Relaxed structures: P42/mmc PtS(001) on R-3c Al2O3(01-12)

4 cells of PtS(001) on 2 of Al2O3(01-12), with [010] along [20-2-1]; the film is strained by +4.0% and −3.4% in the plane and −0.2% along its normal. The learned potential PET-MAD placed the film on the substrate, for up to three pairs of terminations. DFT then relaxed up to 6 Å on each side of the interface, with the rest of the substrate held and the rest of the film rigid, and the same atoms of each slab alone.

The interface (40 Al, 60 O, 32 Pt and 32 S atoms), relaxed in r2SCAN+rVV10:
164
Lattice="4.7491 5.1145 0 -4.7491 5.1145 0 0 0 56" pbc="T T F"
O -0.766 3.574 7.155
O -1.608 6.132 7.153
O 3.141 6.132 7.153
O -0.766 8.689 7.155
Al -2.239 2.68 7.562
Al -0.135 5.237 7.562
Al 4.614 5.237 7.562
Al -2.239 7.795 7.562
O 0.93 1.597 8.068
O -3.304 4.154 8.068
O 1.445 4.154 8.068
O 0.93 6.712 8.068
Al 0.019 3.032 8.844
Al -2.392 5.589 8.843
Al 2.357 5.589 8.843
Al 0.019 8.146 8.844
O -1.639 2.291 9.292
O -0.735 4.849 9.293
O 4.014 4.849 9.293
O -1.639 7.406 9.292
O 0.736 3.118 10.569
O -3.111 5.676 10.569
O 1.638 5.676 10.569
O 0.736 8.232 10.569
Al -0.001 4.905 10.956
Al -2.373 7.463 10.955
Al 2.376 7.462 10.955
Al -0.001 10.02 10.956
O -0.92 1.233 11.663
O -1.454 3.791 11.663
O 3.295 3.791 11.663
O -0.92 6.348 11.663
Al 0 2.676 12.371
Al -2.375 5.233 12.371
Al 2.375 5.233 12.371
Al 0 7.79 12.371
O 1.647 1.909 12.726
O -4.022 4.466 12.726
O 0.727 4.466 12.726
O 1.647 7.023 12.726
O -0.727 2.763 14.071
O -1.647 5.32 14.071
O 3.102 5.32 14.071
O -0.727 7.878 14.071
Al 0 4.553 14.426
Al -2.374 7.11 14.426
Al 2.374 7.11 14.426
Al 0 9.668 14.426
O 1.454 3.438 15.134
O -3.829 5.995 15.134
O 0.92 5.995 15.134
O 1.454 8.553 15.134
Al 0 2.323 15.842
Al -2.374 4.881 15.842
Al 2.374 4.881 15.842
Al 0 7.438 15.842
O -0.727 4.114 16.198
O -1.647 6.671 16.198
O 3.102 6.671 16.198
O -0.727 9.228 16.198
O 0.727 2.411 17.543
O -3.102 4.968 17.543
O 1.647 4.968 17.543
O 0.727 7.525 17.543
Al 0 4.201 17.898
Al -2.374 6.758 17.898
Al 2.374 6.758 17.898
Al 0 9.315 17.898
O -1.453 3.084 18.594
O -0.92 5.642 18.598
O 3.828 5.641 18.593
O -1.454 8.199 18.597
Al 0.001 1.967 19.302
Al -2.374 4.524 19.308
Al 2.376 4.527 19.304
Al -0.001 7.084 19.309
O 0.735 3.757 19.694
O -3.107 6.314 19.695
O 1.64 6.314 19.693
O 0.734 8.871 19.695
O -0.739 2.024 20.969
O -1.646 4.575 20.981
O 3.112 4.589 20.974
O -0.722 7.144 20.986
Al 0.014 3.848 21.409
Al -2.378 6.392 21.412
Al 2.351 6.406 21.412
Al 0.017 8.949 21.417
O 1.455 2.72 22.173
O -3.83 5.279 22.179
O 0.937 5.277 22.174
O 1.444 7.836 22.185
Al -0.12 1.633 22.682
Al -2.262 4.187 22.743
Al 2.497 4.206 22.692
Al -0.111 6.757 22.752
O -0.728 3.311 23.098
O -1.628 5.876 23.084
O 3.137 5.879 23.129
O -0.775 8.441 23.125
S -2.497 3.986 25.232
S 0.146 6.385 25.223
Pt -0.236 4.27 26.417
Pt -2.11 6.161 26.44
Pt 2.127 6.849 26.454
Pt 0.24 8.739 26.464
S -1.09 2.689 27.811
S -3.625 5.225 27.807
S 1.263 5.223 27.802
S -1.276 7.761 27.811
Pt 0.021 1.402 29.338
Pt 2.355 3.923 29.338
Pt -2.361 3.953 29.326
Pt -0.01 6.488 29.324
S -1.188 2.662 30.864
S -3.562 5.219 30.864
S 1.187 5.219 30.864
S -1.188 7.777 30.864
Pt -0.002 3.943 32.391
Pt -2.377 6.5 32.391
Pt 2.372 6.5 32.391
Pt -0.002 9.057 32.391
S -1.188 2.663 33.917
S -3.563 5.22 33.917
S 1.186 5.22 33.917
S -1.188 7.777 33.917
Pt 0.001 1.382 35.444
Pt -2.374 3.939 35.444
Pt 2.375 3.939 35.444
Pt 0.001 6.496 35.444
S -1.188 2.662 36.971
S -3.562 5.219 36.971
S 1.187 5.219 36.971
S -1.188 7.777 36.971
Pt -0.002 3.943 38.497
Pt -2.377 6.5 38.497
Pt 2.372 6.5 38.497
Pt -0.002 9.057 38.497
S -1.188 2.663 40.023
S -3.563 5.22 40.023
S 1.186 5.22 40.023
S -1.188 7.777 40.023
Pt 0.001 1.382 41.55
Pt -2.374 3.939 41.55
Pt 2.375 3.939 41.55
Pt 0.001 6.496 41.55
S -1.188 2.662 43.077
S -3.562 5.219 43.077
S 1.187 5.219 43.077
S -1.188 7.777 43.077
Pt -0.006 3.943 44.595
Pt -2.381 6.501 44.595
Pt 2.37 6.5 44.603
Pt -0.005 9.056 44.603
S -1.121 2.662 46.132
S -3.497 5.218 46.132
S 1.116 5.223 46.134
S -1.257 7.779 46.135
Pt -0.287 1.043 47.507
Pt -2.66 3.601 47.506
Pt 2.663 4.286 47.5
Pt 0.289 6.843 47.501
S 2.389 6.533 48.811
S 0.015 9.086 48.812

The strained slab of P42/mmc PtS(001) alone (32 Pt and 32 S atoms), relaxed in r2SCAN+rVV10:
64
Lattice="4.7491 5.1145 0 -4.7491 5.1145 0 0 0 38.4" pbc="T T F"
S 0.009 1.392 7.395
S 2.383 3.951 7.395
Pt 0.289 3.618 8.679
Pt 2.664 6.176 8.679
Pt -2.645 6.829 8.681
Pt -0.27 9.386 8.681
S -1.241 2.671 10.033
S -3.488 5.219 10.034
S 1.134 5.228 10.033
S -1.114 7.776 10.033
Pt 0.011 1.388 11.553
Pt -2.364 3.945 11.564
Pt 2.385 3.945 11.553
Pt 0.011 6.502 11.563
S -1.175 2.668 13.092
S -3.55 5.225 13.092
S 1.199 5.225 13.092
S -1.175 7.782 13.092
Pt 0.01 3.948 14.619
Pt -2.365 6.505 14.619
Pt 2.384 6.505 14.619
Pt 0.01 9.063 14.619
S -1.176 2.668 16.145
S -3.551 5.225 16.145
S 1.198 5.225 16.145
S -1.176 7.783 16.145
Pt 0.013 1.387 17.672
Pt -2.362 3.944 17.672
Pt 2.387 3.944 17.672
Pt 0.013 6.502 17.672
S -1.175 2.668 19.199
S -3.55 5.225 19.199
S 1.199 5.225 19.199
S -1.175 7.782 19.199
Pt 0.01 3.948 20.725
Pt -2.365 6.505 20.725
Pt 2.384 6.505 20.725
Pt 0.01 9.063 20.725
S -1.176 2.668 22.252
S -3.551 5.225 22.252
S 1.198 5.225 22.252
S -1.176 7.783 22.252
Pt 0.013 1.387 23.778
Pt -2.362 3.944 23.778
Pt 2.387 3.944 23.778
Pt 0.013 6.502 23.778
S -1.175 2.668 25.305
S -3.55 5.225 25.305
S 1.199 5.225 25.305
S -1.175 7.782 25.305
Pt 0.006 3.949 26.823
Pt -2.369 6.507 26.823
Pt 2.382 6.505 26.831
Pt 0.007 9.062 26.831
S -1.109 2.667 28.36
S -3.485 5.223 28.36
S 1.129 5.228 28.362
S -1.245 7.784 28.363
Pt -0.275 1.048 29.735
Pt -2.648 3.607 29.734
Pt 2.676 4.291 29.728
Pt 0.301 6.848 29.729
S 2.401 6.538 31.04
S 0.027 9.092 31.04
